Relaxed crystal structures

Rb3PO4 (Pnma), relaxed in r2SCAN:
{"group": "Pnma", "cell": {"a": 11.671, "b": 8.44, "c": 6.191}, "sites": [["Rb", "4c", 0.0716, 0.25, 0.1369], ["Rb", "8d", 0.1437, 0.0076, 0.6914], ["P", "4c", 0.3856, 0.25, 0.7805], ["O", "4c", 0.2721, 0.25, 0.9117], ["O", "4c", 0.4875, 0.25, 0.9429], ["O", "8d", 0.1083, 0.5988, 0.1386]]}

Cs2LiPO4 (Cmc21), relaxed in r2SCAN:
{"group": "Cmc2_1", "cell": {"a": 5.831, "b": 12.094, "c": 8.044}, "sites": [["Cs", "4a", 0, 0.3962, 0.666], ["Cs", "4a", 0, 0.0747, 0.8071], ["Li", "4a", 0, 0.209, 0.3957], ["P", "4a", 0, 0.2957, 0.1101], ["O", "4a", 0, 0.358, 0.2789], ["O", "4a", 0, 0.1704, 0.155], ["O", "8b", 0.2177, 0.3252, 0.0095]]}

RbAu2PO4 (I-42d), relaxed in r2SCAN:
{"group": "I-42d", "cell": {"a": 11.586, "c": 7.044}, "sites": [["P", "4a", 0, 0, 0], ["Rb", "4b", 0, 0, 0.5], ["Au", "8d", 0.0722, 0.25, 0.125], ["O", "16e", 0.0735, 0.0772, 0.132]]}

Rb2AuPO4 (Cc), relaxed in r2SCAN:
{"group": "Cc", "cell": {"a": 5.828, "b": 12.647, "c": 8.963, "beta": 90.3}, "sites": [["Rb", "4a", 0, 0.3947, 0.705], ["Rb", "4a", 0.0457, 0.1141, 0.8741], ["Au", "4a", 0.4989, 0.3648, -0.0004], ["P", "4a", -0.0071, 0.334, 0.1068], ["O", "4a", 0.1779, 0.312, 0.9812], ["O", "4a", 0.8226, 0.4169, 0.0283], ["O", "4a", 0.0969, 0.3876, 0.2422], ["O", "4a", 0.871, 0.2301, 0.1337]]}

Rb3HgO(PO4) (Cm), relaxed in r2SCAN:
{"group": "Cm", "cell": {"a": 13.139, "b": 6.265, "c": 6.717, "beta": 118.7}, "sites": [["Rb", "2a", 0.7436, 0, 0.767], ["Rb", "2a", -0.0206, 0, 0.5592], ["Rb", "2a", 0.4408, 0, 0.0727], ["Hg", "2a", 0.119, 0, 0.1848], ["P", "2a", 0.3665, 0, 0.5173], ["O", "2a", 0.9624, 0, 1.1336], ["O", "2a", 0.2856, 0, 0.243], ["O", "2a", 0.4911, 0, 0.5546], ["O", "4b", 0.3366, 0.2006, 0.6084]]}

Cs2AuPO4 (C2/m), relaxed in r2SCAN:
{"group": "C2/m", "cell": {"a": 13.002, "b": 5.971, "c": 12.415, "beta": 131.48}, "sites": [["Cs", "4i", 0.765, 0, 0.3738], ["Cs", "4i", 0.3301, 0, 0.1996], ["Au", "4g", 0, 0.2424, 0], ["P", "4i", 0.0272, 0, 0.239], ["O", "8j", -0.0305, 0.2167, 0.1401], ["O", "4i", 0.1834, 0, 0.3433], ["O", "4i", -0.0338, 0, 0.3096]]}

Cs2AuPO4 (Cc), relaxed in r2SCAN:
{"group": "Cc", "cell": {"a": 5.859, "b": 13.14, "c": 9.608, "beta": 89.42}, "sites": [["Cs", "4a", 0, 0.3897, 0.705], ["Cs", "4a", 0.0683, 0.1132, 0.8692], ["Au", "4a", 0.5189, 0.3644, 0.0021], ["P", "4a", 0.0128, 0.3353, 0.1005], ["O", "4a", 0.1988, 0.3155, 0.9821], ["O", "4a", 0.8409, 0.4133, 0.028], ["O", "4a", 0.1134, 0.388, 0.2258], ["O", "4a", 0.8954, 0.2345, 0.1281]]}

Cs2AuPO4 (C2/m), relaxed in r2SCAN:
{"group": "C2/m", "cell": {"a": 11.678, "b": 6.465, "c": 11.178, "beta": 107.33}, "sites": [["Cs", "4i", 0.4295, 0, 0.197], ["Cs", "4i", 0.1943, 0, 0.6126], ["Au", "4i", 0.1183, 0, 1.001], ["P", "4i", 0.0827, 0, 0.2731], ["O", "4i", 0.1716, 0, 0.1896], ["O", "4i", 0.9464, 0, 0.1873], ["O", "8j", 0.1027, 0.1963, 0.3509]]}

Cs2AuPO4 (C2/m), relaxed in r2SCAN:
{"group": "C2/m", "cell": {"a": 11.634, "b": 5.931, "c": 12.224, "beta": 117.53}, "sites": [["Cs", "4i", 0.1225, 0, 0.7995], ["Cs", "4i", 0.3091, 0, 0.4004], ["Au", "4g", 0, 0.2622, 0], ["P", "4i", 0.3939, 0, 0.7386], ["O", "4i", 0.2632, 0, 0.6234], ["O", "4i", 0.4899, 0, 0.2867], ["O", "8j", 0.1054, 0.2811, 0.1863]]}
